Relaxed structures from a DFT study of NO adsorbed on α-cristobalite SiO2(101) with 2.4 OSiMe3 and 2.4 OH per nm²

They can include metastable forms and reference structures, such as a clean host or a free molecule. Learned potentials proposed many of the starting structures, and made any amorphous part.

A slab (C12H48NO65Si36, net moment 1 μB), relaxed in r2SCAN+rVV10 with the first 40 atoms held:
162
Lattice="12.8567 0 0 -2.0524 12.6918 0 0 0 29" pbc="T T F"
H 7.08 2.814 5
H 3.353 5.987 5
H -0.375 9.16 5
H 8.755 12.333 5
H 1.73 0.184 5.474
H 10.859 3.357 5.474
H 7.132 6.53 5.474
H 3.405 9.703 5.474
O 5.86 1.102 6.332
O 2.133 4.275 6.332
O 11.262 7.448 6.332
O 7.535 10.621 6.332
Si 6.589 2.542 6.355
Si 2.862 5.715 6.355
Si -0.866 8.888 6.355
Si 8.264 12.061 6.355
Si 2.254 0.294 6.843
O 9.267 0.518 6.773
Si 11.383 3.467 6.843
O 5.539 3.691 6.773
Si 7.656 6.64 6.843
O 1.812 6.864 6.773
Si 3.929 9.813 6.843
O 10.941 10.037 6.773
O 0 2.816 6.898
O 9.129 5.989 6.898
O 5.402 9.162 6.898
O 1.675 12.335 6.898
Si 5.232 0.017 7.345
O 2.383 1.84 7.29
Si 1.505 3.19 7.345
O 11.512 5.013 7.29
Si 10.634 6.363 7.345
O 7.785 8.186 7.29
Si 6.907 9.536 7.345
O 4.058 11.358 7.29
O 7.806 2.577 7.414
O 4.078 5.75 7.414
O 0.351 8.923 7.414
O 9.48 12.096 7.414
Si 9.104 1.722 7.834
Si 5.377 4.891 7.847
Si 1.649 8.068 7.838
O 10.411 2.672 7.866
O 6.681 5.845 7.866
O 2.957 9.016 7.865
Si 10.778 11.235 7.852
O -0.775 12.191 7.866
O 5.275 0.631 8.838
O 1.52 3.805 8.849
O 10.673 7.004 8.828
O 6.937 10.153 8.846
O 8.886 1.121 9.309
O 5.185 4.295 9.334
O 1.433 7.476 9.32
O 10.587 10.632 9.339
O 9.62 5.067 10.219
Si 4.839 0.192 10.33
O 0.496 1.895 10.307
Si 10.254 6.553 10.319
O 5.878 8.228 10.257
Si 6.512 9.713 10.341
O 2.12 11.413 10.254
Si 1.131 3.38 10.361
O 11.104 0.577 10.651
Si 9.606 1.161 10.749
O 7.384 3.766 10.726
O 3.642 6.921 10.663
Si 5.873 4.325 10.797
Si 2.149 7.521 10.764
O -0.105 10.087 10.784
Si -1.614 10.661 10.818
O 3.74 1.23 10.889
O 9.141 7.561 10.91
O 5.404 10.724 10.945
O 0.031 4.384 10.995
O 6.121 0.24 11.307
Si 12.561 0.879 11.287
O 9.696 2.671 11.328
O 2.426 3.443 11.321
Si 8.883 4.064 11.256
O 11.543 6.607 11.283
Si 5.109 7.223 11.268
O 2.234 9.029 11.348
O 7.777 9.756 11.339
Si 1.394 10.412 11.304
O 5.929 5.837 11.382
O -1.542 12.177 11.388
O 8.736 0.241 11.735
O 5.011 3.392 11.785
O 1.288 6.604 11.763
O 10.353 9.745 11.804
Si 5.322 12.068 11.848
Si 3.647 2.523 11.854
Si -0.077 5.747 11.866
Si 9.005 8.855 11.879
O 12.465 1.464 12.8
O 8.92 4.671 12.759
O 5.047 7.828 12.773
O 1.428 11.013 12.808
H 12.103 2.346 12.923
H 8.451 5.493 12.929
H 4.659 8.7 12.898
H 0.856 11.757 13.028
O 3.396 2.029 13.36
O -0.304 5.426 13.425
O 8.74 8.357 13.376
O 5.147 11.703 13.403
H 0.01 8.53 13.476
H 7.684 2.147 13.619
H 11.172 8.234 13.874
H 5.998 1.75 13.955
H 3.88 5.001 14.15
H 9.908 0.354 14.262
H 6.853 6.055 14.341
C -0.666 8.16 14.252
H 6.388 9.873 14.316
C 7.011 1.703 14.358
H 0.939 3.644 14.412
H 2.253 6.851 14.537
O 10.866 11.568 14.459
N -0.948 12.038 14.497
H 5.258 4.035 14.673
Si 5.469 12.645 14.747
Si -0.173 6.436 14.752
Si 3.202 2.711 14.867
C 4.216 4.276 14.895
Si 8.078 8.131 14.879
H 8.434 5.633 15.042
H 0.864 2.017 15.092
C 1.385 2.975 15.149
C 7.606 6.341 15.083
H -0.572 8.838 15.104
C 6.54 9.15 15.117
C 7.299 12.647 15.113
H 7.055 2.335 15.249
H 5.656 8.513 15.16
C 1.586 6.539 15.345
H 7.698 11.659 15.342
H 10.551 5.635 15.721
H 1.96 5.601 15.751
H 3.422 11.819 15.832
H 4.185 4.767 15.87
H 3.362 0.529 16.012
H 9.555 0.603 15.971
H 9.617 9.693 16.017
H 4.893 1.404 16.137
H 1.206 3.394 16.143
C 11.59 5.675 16.05
H 7.129 6.226 16.061
H 1.651 7.295 16.133
H 10.23 8.043 16.146
H 6.609 9.701 16.056
C 4.469 11.903 16.128
C 3.81 1.515 16.15
H 11.912 4.65 16.247
C 9.326 8.649 16.158
H 4.823 10.902 16.374
H 11.629 6.226 16.993
H 4.516 12.51 17.035
H 3.523 1.869 17.144
H 8.877 8.562 17.152

A slab (C12H48NO65Si36, net moment 1 μB), relaxed in r2SCAN+rVV10 with the first 40 atoms held:
162
Lattice="12.8567 0 0 -2.0524 12.6918 0 0 0 29" pbc="T T F"
H 7.08 2.814 5
H 3.353 5.987 5
H -0.375 9.16 5
H 8.755 12.333 5
H 1.73 0.184 5.474
H 10.859 3.357 5.474
H 7.132 6.53 5.474
H 3.405 9.703 5.474
O 5.86 1.102 6.332
O 2.133 4.275 6.332
O 11.262 7.448 6.332
O 7.535 10.621 6.332
Si 6.589 2.542 6.355
Si 2.862 5.715 6.355
Si -0.866 8.888 6.355
Si 8.264 12.061 6.355
Si 2.254 0.294 6.843
O 9.267 0.518 6.773
Si 11.383 3.467 6.843
O 5.539 3.691 6.773
Si 7.656 6.64 6.843
O 1.812 6.864 6.773
Si 3.929 9.813 6.843
O 10.941 10.037 6.773
O 0 2.816 6.898
O 9.129 5.989 6.898
O 5.402 9.162 6.898
O 1.675 12.335 6.898
Si 5.232 0.017 7.345
O 2.383 1.84 7.29
Si 1.505 3.19 7.345
O 11.512 5.013 7.29
Si 10.634 6.363 7.345
O 7.785 8.186 7.29
Si 6.907 9.536 7.345
O 4.058 11.358 7.29
O 7.806 2.577 7.414
O 4.078 5.75 7.414
O 0.351 8.923 7.414
O 9.48 12.096 7.414
Si 9.104 1.721 7.838
Si 5.376 4.892 7.846
Si 1.648 8.07 7.836
O 10.409 2.672 7.867
O 6.682 5.843 7.866
O 2.958 9.015 7.865
Si 10.778 11.235 7.853
O -0.774 12.19 7.865
O 5.286 0.634 8.838
O 10.681 7 8.828
O 6.952 10.151 8.843
O 1.501 3.8 8.855
O 8.894 1.114 9.314
O 5.17 4.296 9.331
O 1.422 7.488 9.318
O 10.586 10.633 9.339
O 9.615 5.071 10.225
O 5.895 8.216 10.247
O 2.114 11.403 10.215
Si 4.838 0.179 10.319
O 0.472 1.895 10.316
Si 10.258 6.554 10.318
Si 6.519 9.704 10.333
Si 1.114 3.375 10.371
O 3.639 6.939 10.634
O 11.091 0.574 10.701
O 7.371 3.774 10.707
Si 9.592 1.157 10.766
Si 5.858 4.324 10.793
Si 2.145 7.528 10.757
O -0.106 10.081 10.778
Si -1.611 10.665 10.818
O 3.732 1.208 10.886
O 9.146 7.57 10.896
O 5.4 10.716 10.91
O 0.027 4.379 11.034
O 6.101 0.21 11.323
Si 12.56 0.876 11.315
O 9.667 2.672 11.334
O 2.424 3.428 11.316
Si 8.864 4.068 11.25
O 11.54 6.601 11.291
Si 5.103 7.227 11.255
O 7.774 9.756 11.343
Si 1.393 10.42 11.286
O 5.903 5.831 11.388
O 2.221 9.031 11.361
O -1.528 12.179 11.382
O 8.71 0.238 11.748
O 1.295 6.595 11.747
Si 3.643 2.507 11.844
O 5.008 3.373 11.776
O 10.349 9.757 11.807
Si 5.313 12.038 11.842
Si -0.076 5.753 11.886
Si 9.008 8.857 11.873
O 12.508 1.442 12.83
O 8.876 4.678 12.756
O 5.02 7.845 12.752
O 1.435 11.067 12.774
H 8.49 5.547 12.898
H 4.646 8.724 12.868
H 1.069 11.949 12.898
H 12.011 2.244 13.024
H 0.07 8.593 13.272
O 3.399 2.001 13.35
O 8.74 8.33 13.359
O 5.142 11.607 13.382
O -0.287 5.506 13.465
H 7.705 2.013 13.72
H 11.287 8.322 13.849
H 5.998 1.652 13.987
C -0.52 8.282 14.137
H 4.042 4.939 14.187
H 2.438 6.87 14.216
H 9.879 0.049 14.408
C 6.995 1.569 14.424
N 10.371 2.86 14.382
H 1.008 3.723 14.377
H 6.347 9.727 14.495
H 5.357 3.894 14.718
Si 0.018 6.596 14.704
H 7.297 5.905 14.815
Si 5.398 12.489 14.778
Si 3.222 2.683 14.861
C 4.325 4.186 14.926
Si 8.248 8.184 14.934
H -0.354 9.031 14.916
H 0.854 2.117 15.088
C 1.422 3.05 15.128
H 9.044 5.807 15.081
C 1.833 6.67 15.103
H 5.785 8.158 15.057
C 6.558 8.915 15.191
C 7.201 12.431 15.249
H 7.024 2.175 15.333
C 8.143 6.367 15.333
O 10.133 3.292 15.416
H 2.195 5.752 15.563
H 7.528 11.442 15.571
H 9.704 10.056 15.651
H 3.282 11.654 15.721
H 2.006 7.487 15.81
H 4.301 4.663 15.908
H 3.238 0.472 15.965
C 9.484 9.053 16.024
H 9.442 0.434 16.073
H 4.816 1.249 16.125
C 3.742 1.428 16.128
H 1.266 3.499 16.113
H 10.87 6.033 16.081
H 10.428 8.513 16.096
C 4.317 11.694 16.064
C -0.905 6.009 16.208
H 6.48 9.31 16.207
H 4.643 10.67 16.25
H 7.965 6.238 16.405
H -0.623 4.985 16.459
H 9.079 9.154 17.035
H 4.339 12.234 17.013
H 3.465 1.777 17.126
H -0.656 6.643 17.064

A slab (C12H48NO65Si36, net moment 1 μB), relaxed in r2SCAN+rVV10 with the first 40 atoms held:
162
Lattice="12.8567 0 0 -2.0524 12.6918 0 0 0 29" pbc="T T F"
H 7.08 2.814 5
H 3.353 5.987 5
H -0.375 9.16 5
H 8.755 12.333 5
H 1.73 0.184 5.474
H 10.859 3.357 5.474
H 7.132 6.53 5.474
H 3.405 9.703 5.474
O 5.86 1.102 6.332
O 2.133 4.275 6.332
O 11.262 7.448 6.332
O 7.535 10.621 6.332
Si 6.589 2.542 6.355
Si 2.862 5.715 6.355
Si -0.866 8.888 6.355
Si 8.264 12.061 6.355
Si 2.254 0.294 6.843
O 9.267 0.518 6.773
Si 11.383 3.467 6.843
O 5.539 3.691 6.773
Si 7.656 6.64 6.843
O 1.812 6.864 6.773
Si 3.929 9.813 6.843
O 10.941 10.037 6.773
O 0 2.816 6.898
O 9.129 5.989 6.898
O 5.402 9.162 6.898
O 1.675 12.335 6.898
Si 5.232 0.017 7.345
O 2.383 1.84 7.29
Si 1.505 3.19 7.345
O 11.512 5.013 7.29
Si 10.634 6.363 7.345
O 7.785 8.186 7.29
Si 6.907 9.536 7.345
O 4.058 11.358 7.29
O 7.806 2.577 7.414
O 4.078 5.75 7.414
O 0.351 8.923 7.414
O 9.48 12.096 7.414
Si 9.104 1.722 7.839
Si 5.376 4.892 7.846
Si 1.649 8.07 7.836
O 10.41 2.672 7.866
O 6.682 5.843 7.866
O 2.958 9.015 7.865
Si 10.777 11.234 7.852
O -0.775 12.19 7.866
O 5.283 0.636 8.837
O 10.678 6.998 8.829
O 6.955 10.151 8.843
O 1.501 3.798 8.855
O 8.893 1.129 9.32
O 5.171 4.296 9.331
O 1.426 7.486 9.319
O 10.584 10.627 9.337
O 9.629 5.057 10.225
O 5.897 8.21 10.239
O 2.108 11.405 10.213
Si 4.836 0.179 10.318
O 0.478 1.894 10.326
Si 10.259 6.546 10.318
Si 6.52 9.698 10.33
Si 1.118 3.376 10.373
O 3.643 6.939 10.641
O 11.091 0.583 10.698
O 7.374 3.773 10.704
Si 9.59 1.16 10.774
Si 5.861 4.322 10.793
Si 2.149 7.53 10.758
O -0.108 10.075 10.776
Si -1.615 10.655 10.816
O 3.734 1.208 10.891
O 9.141 7.555 10.898
O 5.399 10.708 10.907
O 0.032 4.38 11.034
O 6.103 0.206 11.315
Si 12.56 0.87 11.316
O 2.429 3.433 11.314
Si 8.864 4.069 11.257
O 11.544 6.604 11.286
Si 5.109 7.226 11.255
O 7.772 9.746 11.344
Si 1.39 10.419 11.284
O 9.659 2.668 11.368
O 5.908 5.829 11.389
O 2.224 9.034 11.358
O -1.535 12.17 11.379
O 8.711 0.228 11.745
Si 3.645 2.51 11.847
O 5.012 3.372 11.777
O 1.299 6.6 11.751
O 10.347 9.743 11.802
Si 5.311 12.031 11.838
Si -0.072 5.758 11.883
Si 9.005 8.844 11.873
O 12.505 1.42 12.837
O 8.866 4.707 12.75
O 5.037 7.848 12.751
O 1.429 11.067 12.772
H 8.459 5.57 12.877
H 4.671 8.731 12.866
H 1.054 11.945 12.896
H 12.058 2.251 13.03
H 0.073 8.589 13.304
O 3.394 2.009 13.353
O 8.739 8.318 13.36
O 5.134 11.599 13.375
O -0.289 5.506 13.459
H 7.546 2.002 13.636
H 11.275 8.323 13.841
H 5.863 1.589 13.975
H 4.008 4.955 14.183
C -0.539 8.275 14.152
H 2.404 6.888 14.289
H 9.816 0.157 14.411
C 6.876 1.556 14.377
H 0.997 3.725 14.369
H 6.383 9.792 14.448
O 10.969 3.254 14.57
H 5.336 3.921 14.703
H 7.16 5.948 14.729
Si -0.02 6.582 14.716
N 9.863 3.069 14.816
Si 5.345 12.504 14.765
Si 3.212 2.695 14.862
C 4.304 4.205 14.919
Si 8.21 8.173 14.924
H -0.387 9.016 14.942
H 0.848 2.116 15.074
C 1.41 3.051 15.121
H 8.877 5.75 15.11
H 5.749 8.27 15.065
C 1.785 6.658 15.159
C 6.559 8.993 15.168
C 7.147 12.516 15.25
H 6.919 2.191 15.265
C 7.996 6.362 15.302
H 2.148 5.731 15.601
H 7.513 11.543 15.576
H 9.694 9.988 15.716
H 3.242 11.641 15.706
H 4.285 4.683 15.902
H 1.937 7.457 15.89
H 3.226 0.489 15.975
H 10.795 5.931 15.989
C 9.464 8.971 16.047
H 9.352 0.529 16.073
C 3.725 1.448 16.141
H 1.242 3.496 16.105
H 10.4 8.417 16.092
C 4.277 11.691 16.05
H 4.798 1.272 16.159
C 11.867 5.969 16.181
H 6.509 9.423 16.171
H 4.614 10.67 16.235
H 7.738 6.246 16.359
H -0.667 4.964 16.46
H -0.827 6.624 17.041
H 4.293 12.23 17
H 3.427 1.801 17.133
H 9.062 9.033 17.061

A slab (C12H48NO65Si36, net moment 1 μB), relaxed in r2SCAN+rVV10 with the first 40 atoms held:
162
Lattice="12.8567 0 0 -2.0524 12.6918 0 0 0 29" pbc="T T F"
H 7.08 2.814 5
H 3.353 5.987 5
H -0.375 9.16 5
H 8.755 12.333 5
H 1.73 0.184 5.474
H 10.859 3.357 5.474
H 7.132 6.53 5.474
H 3.405 9.703 5.474
O 5.86 1.102 6.332
O 2.133 4.275 6.332
O 11.262 7.448 6.332
O 7.535 10.621 6.332
Si 6.589 2.542 6.355
Si 2.862 5.715 6.355
Si -0.866 8.888 6.355
Si 8.264 12.061 6.355
Si 2.254 0.294 6.843
O 9.267 0.518 6.773
Si 11.383 3.467 6.843
O 5.539 3.691 6.773
Si 7.656 6.64 6.843
O 1.812 6.864 6.773
Si 3.929 9.813 6.843
O 10.941 10.037 6.773
O 0 2.816 6.898
O 9.129 5.989 6.898
O 5.402 9.162 6.898
O 1.675 12.335 6.898
Si 5.232 0.017 7.345
O 2.383 1.84 7.29
Si 1.505 3.19 7.345
O 11.512 5.013 7.29
Si 10.634 6.363 7.345
O 7.785 8.186 7.29
Si 6.907 9.536 7.345
O 4.058 11.358 7.29
O 7.806 2.577 7.414
O 4.078 5.75 7.414
O 0.351 8.923 7.414
O 9.48 12.096 7.414
Si 9.104 1.723 7.833
Si 5.377 4.891 7.847
Si 1.649 8.067 7.84
O 10.411 2.671 7.866
O 6.681 5.845 7.866
O 2.956 9.016 7.866
Si 10.778 11.235 7.853
O -0.774 12.189 7.866
O 5.282 0.644 8.831
O 1.538 3.805 8.846
O 10.682 6.999 8.829
O 6.916 10.142 8.854
O 8.879 1.128 9.308
O 5.182 4.291 9.332
O 1.433 7.475 9.323
O 10.58 10.643 9.343
O 9.573 5.086 10.207
O 2.103 11.428 10.229
Si 4.825 0.206 10.313
O 0.47 1.9 10.279
Si 1.113 3.381 10.347
Si 10.231 6.561 10.315
O 5.838 8.248 10.297
Si 6.486 9.727 10.358
O 11.086 0.577 10.656
Si 9.595 1.177 10.749
O 3.613 6.926 10.718
O 7.362 3.753 10.755
Si 5.856 4.328 10.801
Si 2.12 7.529 10.782
O -0.12 10.104 10.785
Si -1.627 10.681 10.826
O 3.716 1.242 10.859
O 0.011 4.405 10.939
O 9.127 7.595 10.876
O 5.392 10.754 10.965
O 6.088 0.257 11.311
Si 12.544 0.895 11.281
O 9.697 2.692 11.318
O 2.385 3.435 11.342
Si 8.866 4.076 11.258
O 11.498 6.595 11.31
Si 5.089 7.226 11.305
O 2.203 9.044 11.349
Si 1.381 10.434 11.287
O 5.924 5.843 11.372
O 7.758 9.772 11.351
O -1.554 12.197 11.395
O 8.709 0.278 11.738
Si 3.622 2.521 11.844
O 4.974 3.406 11.785
O 1.241 6.624 11.777
O 10.338 9.767 11.811
Si -0.106 5.734 11.858
Si 8.993 8.869 11.869
Si 5.298 12.102 11.86
O 12.454 1.513 12.778
O 8.919 4.69 12.758
O 5.058 7.788 12.824
O 1.423 11.066 12.784
H 12.089 2.396 12.885
H 8.422 5.495 12.935
H 1.11 11.968 12.912
H 4.494 8.538 13.048
O 3.388 1.977 13.339
O -0.316 5.328 13.399
O 8.746 8.34 13.36
O 5.119 11.797 13.429
H 7.648 2.261 13.5
H 0.014 8.384 13.611
H 11.142 8.13 13.872
H 6.017 1.834 14.013
H 3.707 4.952 14.127
H 6.281 9.78 14.113
H 6.663 6.167 14.161
H 9.949 0.923 14.274
C 7.066 1.822 14.314
C -0.73 8.014 14.323
N 2.84 9.158 14.37
H 0.859 3.478 14.458
H 7.907 11.868 14.451
Si 7.652 0.093 14.694
H 5.139 4.078 14.668
C 9.517 0.096 14.84
Si -0.322 6.258 14.787
H 2.122 6.589 14.84
Si 8.013 8.136 14.833
Si 3.161 2.636 14.854
C 4.082 4.255 14.882
H 0.861 1.806 15.015
H 8.141 5.626 14.998
C 7.367 6.394 14.967
C 1.334 2.781 15.15
C 6.614 9.339 15.05
H 7.181 2.481 15.18
H -0.683 8.665 15.199
O 2.629 9.653 15.38
H 10.316 5.399 15.461
H 5.752 8.846 15.506
C 1.365 6.292 15.57
H 6.924 10.15 15.71
H 9.834 0.204 15.881
H 3.508 0.439 15.936
H 4.014 4.753 15.852
C 11.312 5.414 15.906
H 6.801 6.31 15.9
H 11.623 4.376 16.049
H 1.664 5.337 15.997
C 3.857 1.459 16.113
H 4.945 1.451 16.116
H 9.68 9.485 16.051
H 3.713 12.027 16.101
H 1.131 3.117 16.17
H 10.082 7.771 16.191
C 9.26 8.483 16.17
C 4.789 12.134 16.237
H 1.371 7.037 16.371
H 5.183 11.162 16.531
H 11.247 5.882 16.891
H 7.004 0.135 17.067
H 3.523 1.749 17.113
H 8.76 8.448 17.142

A slab (C12H48NO65Si36, net moment 1 μB), relaxed in r2SCAN+rVV10 with the first 40 atoms held:
162
Lattice="12.8567 0 0 -2.0524 12.6918 0 0 0 29" pbc="T T F"
H 7.08 2.814 5
H 3.353 5.987 5
H -0.375 9.16 5
H 8.755 12.333 5
H 1.73 0.184 5.474
H 10.859 3.357 5.474
H 7.132 6.53 5.474
H 3.405 9.703 5.474
O 5.86 1.102 6.332
O 2.133 4.275 6.332
O 11.262 7.448 6.332
O 7.535 10.621 6.332
Si 6.589 2.542 6.355
Si 2.862 5.715 6.355
Si -0.866 8.888 6.355
Si 8.264 12.061 6.355
Si 2.254 0.294 6.843
O 9.267 0.518 6.773
Si 11.383 3.467 6.843
O 5.539 3.691 6.773
Si 7.656 6.64 6.843
O 1.812 6.864 6.773
Si 3.929 9.813 6.843
O 10.941 10.037 6.773
O 0 2.816 6.898
O 9.129 5.989 6.898
O 5.402 9.162 6.898
O 1.675 12.335 6.898
Si 5.232 0.017 7.345
O 2.383 1.84 7.29
Si 1.505 3.19 7.345
O 11.512 5.013 7.29
Si 10.634 6.363 7.345
O 7.785 8.186 7.29
Si 6.907 9.536 7.345
O 4.058 11.358 7.29
O 7.806 2.577 7.414
O 4.078 5.75 7.414
O 0.351 8.923 7.414
O 9.48 12.096 7.414
Si 9.104 1.723 7.833
Si 5.376 4.891 7.848
Si 1.649 8.069 7.841
O 10.411 2.671 7.866
O 6.681 5.844 7.866
O 2.957 9.016 7.865
Si 10.777 11.235 7.855
O -0.774 12.19 7.865
O 5.28 0.63 8.838
O 10.685 7.003 8.825
O 6.931 10.151 8.847
O 1.516 3.802 8.85
O 8.876 1.125 9.308
O 5.179 4.299 9.336
O 1.438 7.486 9.327
O 10.583 10.64 9.345
O 9.587 5.07 10.191
O 2.097 11.418 10.245
Si 4.827 0.193 10.324
O 0.479 1.89 10.304
Si 10.235 6.549 10.303
O 5.846 8.235 10.253
Si 6.488 9.716 10.339
Si 1.11 3.377 10.358
O 11.086 0.577 10.653
Si 9.591 1.167 10.749
O 7.363 3.763 10.745
O 3.618 6.934 10.719
Si 5.855 4.33 10.805
Si 2.122 7.532 10.787
O -0.125 10.095 10.803
Si -1.633 10.669 10.834
O 3.727 1.238 10.873
O 9.117 7.572 10.859
O 5.386 10.734 10.941
O 0.007 4.386 10.979
Si 8.869 4.072 11.248
O 6.093 0.235 11.323
Si 12.539 0.885 11.296
O 9.682 2.679 11.325
O 2.4 3.443 11.326
O 11.501 6.593 11.296
Si 5.099 7.234 11.285
O 7.747 9.751 11.347
Si 1.375 10.431 11.312
O 5.916 5.844 11.387
O 2.198 9.039 11.378
O -1.567 12.181 11.409
O 8.712 0.254 11.733
Si 3.624 2.524 11.847
O 4.982 3.403 11.791
O 1.247 6.609 11.766
O 10.324 9.743 11.804
Si -0.11 5.737 11.869
Si 8.984 8.845 11.852
Si 5.306 12.072 11.853
O 8.927 4.701 12.742
O 12.436 1.491 12.795
O 5.088 7.847 12.79
O 1.418 11.068 12.804
H 12.061 2.37 12.91
H 8.51 5.556 12.882
H 4.685 8.711 12.923
H 1.066 11.955 12.934
O 3.369 1.995 13.343
O 8.708 8.275 13.329
O -0.335 5.397 13.423
H -0.099 8.452 13.366
O 5.147 11.704 13.409
H 7.603 2.162 13.604
H 11.097 8.229 13.918
H 5.938 1.715 13.977
H 9.889 0.509 14.237
H 3.81 4.945 14.221
C -0.716 8.136 14.211
H 6.739 6.011 14.292
H 6.464 9.92 14.305
C 6.96 1.7 14.358
H 0.89 3.594 14.419
H 2.182 6.82 14.618
H 5.194 3.983 14.74
Si 5.485 12.66 14.744
Si -0.254 6.419 14.75
Si 8.008 8.048 14.793
Si 3.141 2.638 14.865
H 0.796 1.944 15.035
C 4.146 4.205 14.952
H 8.3 5.563 15.013
C 7.49 6.291 15.036
H -0.534 8.854 15.014
C 9.369 0.035 15.072
C 1.324 2.895 15.135
C 6.613 9.21 15.116
H 7.005 2.334 15.248
H 7.782 11.755 15.244
H 5.684 8.654 15.252
C 1.49 6.493 15.398
H 10.439 5.618 15.607
H 1.842 5.54 15.788
H 3.305 0.406 15.912
H 4.092 4.671 15.939
H 3.496 11.745 15.878
H 9.552 0.65 15.959
C 11.451 5.689 16.01
H 7.006 6.214 16.014
O 9.202 8.292 15.96
N 9.575 9.623 15.992
H 6.819 9.773 16.027
H 4.822 1.288 16.105
C 3.739 1.391 16.106
H 1.138 3.28 16.141
H 1.541 7.226 16.209
C 4.539 11.903 16.156
H 11.775 4.682 16.285
H 4.957 10.936 16.436
H 11.402 6.295 16.916
H 4.559 12.545 17.04
H 3.432 1.691 17.112
H 11.277 9.045 17.078
C 10.46 9.773 17.116
H 10.858 10.786 17.099
H 9.913 9.61 18.054

A slab (C12H48NO65Si36, net moment 1 μB), relaxed in r2SCAN+rVV10 with the first 40 atoms held:
162
Lattice="12.8567 0 0 -2.0524 12.6918 0 0 0 29" pbc="T T F"
H 7.08 2.814 5
H 3.353 5.987 5
H -0.375 9.16 5
H 8.755 12.333 5
H 1.73 0.184 5.474
H 10.859 3.357 5.474
H 7.132 6.53 5.474
H 3.405 9.703 5.474
O 5.86 1.102 6.332
O 2.133 4.275 6.332
O 11.262 7.448 6.332
O 7.535 10.621 6.332
Si 6.589 2.542 6.355
Si 2.862 5.715 6.355
Si -0.866 8.888 6.355
Si 8.264 12.061 6.355
Si 2.254 0.294 6.843
O 9.267 0.518 6.773
Si 11.383 3.467 6.843
O 5.539 3.691 6.773
Si 7.656 6.64 6.843
O 1.812 6.864 6.773
Si 3.929 9.813 6.843
O 10.941 10.037 6.773
O 0 2.816 6.898
O 9.129 5.989 6.898
O 5.402 9.162 6.898
O 1.675 12.335 6.898
Si 5.232 0.017 7.345
O 2.383 1.84 7.29
Si 1.505 3.19 7.345
O 11.512 5.013 7.29
Si 10.634 6.363 7.345
O 7.785 8.186 7.29
Si 6.907 9.536 7.345
O 4.058 11.358 7.29
O 7.806 2.577 7.414
O 4.078 5.75 7.414
O 0.351 8.923 7.414
O 9.48 12.096 7.414
Si 9.104 1.723 7.832
Si 5.376 4.891 7.847
Si 1.649 8.068 7.842
O 10.411 2.671 7.866
O 6.681 5.844 7.866
O 2.957 9.016 7.865
Si 10.777 11.235 7.853
O -0.774 12.188 7.866
O 5.285 0.634 8.835
O 1.534 3.802 8.847
O 10.681 6.998 8.83
O 6.922 10.148 8.851
O 8.876 1.125 9.306
O 5.179 4.29 9.332
O 1.44 7.491 9.332
O 10.57 10.641 9.341
O 9.587 5.069 10.201
O 2.117 11.406 10.229
Si 4.836 0.187 10.317
O 0.486 1.883 10.281
Si 1.121 3.367 10.348
Si 10.238 6.546 10.314
O 5.86 8.231 10.272
Si 6.499 9.714 10.35
O 11.091 0.575 10.642
Si 9.597 1.166 10.744
O 7.366 3.753 10.743
O 3.622 6.947 10.723
Si 5.856 4.319 10.8
Si 2.122 7.533 10.794
O -0.123 10.097 10.761
Si -1.632 10.668 10.821
O 3.726 1.219 10.868
O 9.13 7.568 10.888
O 0.015 4.38 10.952
O 5.397 10.726 10.969
O 6.1 0.232 11.316
Si 12.547 0.884 11.279
O 9.691 2.677 11.322
O 2.4 3.424 11.332
Si 8.869 4.066 11.253
O 11.511 6.581 11.302
Si 5.106 7.226 11.295
O 7.769 9.757 11.343
Si 1.368 10.433 11.289
O 5.915 5.831 11.379
O 2.183 9.038 11.396
O -1.56 12.181 11.399
O 8.721 0.253 11.729
Si 3.63 2.505 11.844
O 4.985 3.386 11.783
O 1.253 6.6 11.771
O 10.344 9.744 11.807
Si -0.098 5.718 11.859
Si 8.997 8.85 11.872
Si 5.312 12.077 11.861
O 12.447 1.498 12.776
O 8.92 4.685 12.751
O 5.099 7.809 12.807
O 1.374 11.095 12.772
H 12.083 2.382 12.885
H 8.438 5.5 12.921
H 1.044 11.992 12.881
H 4.66 8.647 12.986
O 3.386 1.967 13.338
O -0.312 5.327 13.403
O 8.736 8.328 13.363
O 5.147 11.756 13.428
H -0.002 8.383 13.545
H 7.677 2.219 13.557
H 11.141 8.115 13.859
H 6.023 1.79 13.989
H 9.966 0.598 14.147
H 3.753 4.926 14.187
H 6.715 6.112 14.228
H 6.384 9.866 14.226
C 7.057 1.772 14.338
C -0.719 8.021 14.287
H 0.877 3.488 14.452
O 3.004 9.228 14.538
Si 7.624 0.038 14.724
H 5.168 4.013 14.709
Si -0.284 6.28 14.777
H 2.161 6.649 14.782
Si 3.162 2.605 14.863
C 4.115 4.205 14.925
Si 8.04 8.108 14.851
C 9.474 0.055 14.956
H 0.846 1.822 15.027
H 8.232 5.594 15.004
C 7.446 6.349 15.007
H 7.856 11.747 14.996
H -0.654 8.696 15.144
C 6.588 9.243 15.096
N 2.242 9.845 15.134
H 7.133 2.419 15.216
C 1.338 2.789 15.151
H 5.683 8.673 15.313
H 10.374 5.43 15.528
C 1.421 6.329 15.519
H 3.473 0.376 15.888
H 9.725 0.562 15.893
H 4.054 4.682 15.906
H 1.737 5.372 15.928
C 11.382 5.456 15.944
H 6.78 9.905 15.941
H 6.917 6.255 15.961
H 9.682 9.525 16.029
H 3.637 11.925 16.03
C 3.826 1.388 16.1
H 4.914 1.37 16.117
H 11.698 4.421 16.102
H 1.141 3.14 16.167
H 10.151 7.829 16.162
C 9.302 8.508 16.159
C 4.704 12.044 16.22
H 1.431 7.062 16.331
H 5.099 11.069 16.504
H 11.342 5.946 16.919
H 6.872 0.024 17.074
H 3.481 1.652 17.103
H 8.825 8.457 17.142
